Relaxed structures: CsGaRe2O6

Biaxial strain was applied to CsGaRe2O6 in the (001) plane. Positive strain is tensile. Indices refer to the conventional cell of the ordered crystal (P4/mmm). The atoms and the rest of the lattice relaxed, so that the only stress is the imposed one.

CsGaRe2O6 (P4/mmm), -1% biaxial strain in the (001) plane, spin-polarized, relaxed in PBEsol (VASP):
{"group": "P4/mmm", "cell": {"a": 5.869, "c": 3.807}, "sites": [["Cs", "1d", 0.5, 0.5, 0.5], ["Ga", "1a", 0, 0, 0], ["O", "2e", 0, 0.5, 0.5], ["O", "4j", 0.2247, 0.2247, 0], ["Re", "2f", 0, 0.5, 0]]}

CsGaRe2O6 (P4/mmm), -2% biaxial strain in the (001) plane, spin-polarized, relaxed in PBEsol (VASP):
{"group": "P4/mmm", "cell": {"a": 5.81, "c": 3.822}, "sites": [["Cs", "1d", 0.5, 0.5, 0.5], ["Ga", "1a", 0, 0, 0], ["O", "2e", 0, 0.5, 0.5], ["O", "4j", 0.2267, 0.2267, 0], ["Re", "2f", 0, 0.5, 0]]}

CsGaRe2O6 (P4/mmm), -3% biaxial strain in the (001) plane, spin-polarized, relaxed in PBEsol (VASP):
{"group": "P4/mmm", "cell": {"a": 5.75, "c": 3.836}, "sites": [["Cs", "1d", 0.5, 0.5, 0.5], ["Ga", "1a", 0, 0, 0], ["O", "2e", 0, 0.5, 0.5], ["O", "4j", 0.2286, 0.2286, 0], ["Re", "2f", 0, 0.5, 0]]}

CsGaRe2O6 (P4/mmm), -3% biaxial strain in the (001) plane, other dimensions held, spin-polarized, relaxed in PBEsol (VASP):
{"group": "P4/mmm", "cell": {"a": 5.75, "c": 3.792}, "sites": [["Cs", "1d", 0.5, 0.5, 0.5], ["Ga", "1a", 0, 0, 0], ["O", "2e", 0, 0.5, 0.5], ["O", "4j", 0.2282, 0.2282, 0], ["Re", "2f", 0, 0.5, 0]]}
